Relaxed point defects in Lu6WO12 (R-3)

Each is one defect in a periodic cell, named by the atoms that it adds and removes. Nearby atoms may have rearranged, and its site needn't be the most stable one. Unless it was free, the lattice is the bulk crystal's, which may come from another functional.

One interstitial Li atom (LiLu48O96W8, charge +1), relaxed in r2SCAN:
153
Lattice="9.6008 -5.543 -6.0783 -9.6008 -5.543 -6.0783 0 11.0861 -6.0783" pbc="T T T"
W 0 0 -18.219
Lu 0.835 -2.108 -14.972
Lu -2.244 0.333 -14.972
Lu 1.41 1.778 -14.972
O -1.212 -1.586 -14.602
O 1.981 -0.255 -14.602
O -0.768 1.843 -14.602
O 1.056 -4.321 -14.145
O -4.27 1.247 -14.145
O 3.215 3.075 -14.146
O -3.214 -3.075 -13.207
O 4.271 -1.247 -13.208
O -1.054 4.322 -13.208
O 0.769 -1.842 -12.751
O -1.98 0.256 -12.751
O 1.213 1.587 -12.751
Lu -1.409 -1.777 -12.38
Lu 2.244 -0.332 -12.38
Lu -0.834 2.109 -12.381
W -4.788 -2.763 -12.15
W 4.788 -2.764 -12.149
W 0.002 5.529 -12.149
Lu 0.824 -7.665 -11.94
Lu -2.255 -5.207 -11.931
Lu 1.405 -3.77 -11.933
Lu -3.967 0.669 -11.933
Lu 5.638 0.652 -11.931
Lu -7.05 3.12 -11.94
Lu 2.563 3.102 -11.933
Lu 6.227 4.546 -11.94
Lu -3.382 4.557 -11.931
O -1.213 -7.118 -11.565
O 1.967 -5.803 -11.572
O -0.771 -3.702 -11.564
O -6.009 1.2 -11.572
O 3.592 1.184 -11.565
O -2.82 2.52 -11.565
O 6.772 2.509 -11.566
O -5.558 4.611 -11.565
O 4.044 4.605 -11.572
O 1.055 -9.85 -11.099
O -4.25 -4.285 -11.097
O 3.193 -2.479 -11.117
O -3.744 -1.526 -11.117
O 5.836 -1.538 -11.097
O -9.058 4.013 -11.098
O 0.551 4.006 -11.116
O -1.586 5.823 -11.097
O 8.003 5.84 -11.1
O -3.193 -8.606 -10.158
O 4.251 -6.801 -10.178
O -1.054 -1.236 -10.175
O -8.014 -0.28 -10.177
O 1.599 -0.296 -10.175
O -0.541 1.531 -10.176
O 9.052 1.538 -10.159
O -5.856 7.069 -10.158
O 3.766 7.082 -10.178
O 0.772 -7.383 -9.71
O -1.966 -5.282 -9.703
O 1.214 -3.968 -9.709
O -4.042 0.933 -9.709
O 5.558 0.939 -9.703
O -6.78 3.024 -9.71
O 2.83 3.035 -9.709
O -3.591 4.343 -9.703
O 6.01 4.36 -9.71
Lu -1.404 -7.316 -9.341
Lu 2.256 -5.878 -9.343
Lu -0.823 -3.421 -9.334
Lu -6.217 0.987 -9.344
Lu 3.375 0.997 -9.335
Lu -2.549 2.423 -9.335
Lu 7.039 2.441 -9.341
Lu -5.633 4.874 -9.341
Lu 3.964 4.892 -9.344
W -4.787 -8.321 -9.125
W 0.001 0 -9.133
Lu -3.943 -4.87 -8.882
Lu 5.673 -4.871 -8.908
Lu -7.055 -2.476 -8.907
Lu 2.563 -2.446 -8.907
Lu -3.4 -0.996 -8.908
Lu 6.189 -0.979 -8.881
Lu 0.838 3.443 -8.907
Lu -2.246 5.85 -8.882
Lu 1.383 7.349 -8.907
O -5.997 -4.367 -8.518
O 3.618 -4.361 -8.54
O -2.809 -3.016 -8.519
O 6.782 -3.008 -8.519
O -5.587 -0.952 -8.539
O 4.017 -0.924 -8.518
O -1.207 3.941 -8.518
O 1.969 5.315 -8.54
O -0.785 7.378 -8.518
O -3.755 -7.072 -8.07
O 5.9 -7.068 -8.111
O -9.071 -1.574 -8.109
O 0.545 -1.545 -8.096
O -1.612 0.301 -8.098
O 8.003 0.284 -8.071
O 1.066 1.245 -8.096
O -4.247 6.79 -8.07
O 3.172 8.644 -8.11
O -7.989 -5.843 -7.099
O 1.599 -5.827 -7.125
O -0.529 -3.968 -7.087
O 9.056 -3.997 -7.1
O -5.844 1.53 -7.126
O 3.702 1.526 -7.086
O -3.171 2.443 -7.085
O 4.248 4.297 -7.127
O -1.065 9.841 -7.099
O -4.013 -4.59 -6.657
O 5.585 -4.618 -6.678
O -6.791 -2.527 -6.677
O 2.82 -2.534 -6.677
O -3.604 -1.176 -6.678
O 5.984 -1.181 -6.657
O 0.786 3.708 -6.677
O -1.969 5.771 -6.656
O 1.208 7.146 -6.678
Lu 3.413 -4.563 -6.315
Lu -6.2 -4.546 -6.289
Lu -2.544 -3.066 -6.289
Lu 7.039 -3.097 -6.288
Lu -5.657 -0.673 -6.314
Lu 3.929 -0.671 -6.288
Lu -1.382 3.737 -6.288
Lu 2.247 5.236 -6.314
Lu -0.836 7.643 -6.289
Lu 0.804 -2.224 -5.924
Lu -2.33 0.417 -5.926
Lu 1.524 1.808 -5.923
O -1.185 -1.478 -5.485
O 1.876 -0.287 -5.485
O -0.689 1.766 -5.485
O 1.058 -4.315 -5.015
O -4.267 1.242 -5.014
O 3.208 3.074 -5.015
Li -0.007 -0.002 -4.559
O -3.208 -3.074 -4.103
O 4.267 -1.241 -4.103
O -1.057 4.315 -4.103
O 0.689 -1.766 -3.633
O -1.874 0.287 -3.633
O 1.186 1.481 -3.632
Lu -1.525 -1.809 -3.193
Lu 2.328 -0.415 -3.194
Lu -0.803 2.225 -3.193
W -4.813 -2.779 -3.047
W 0 5.558 -3.047
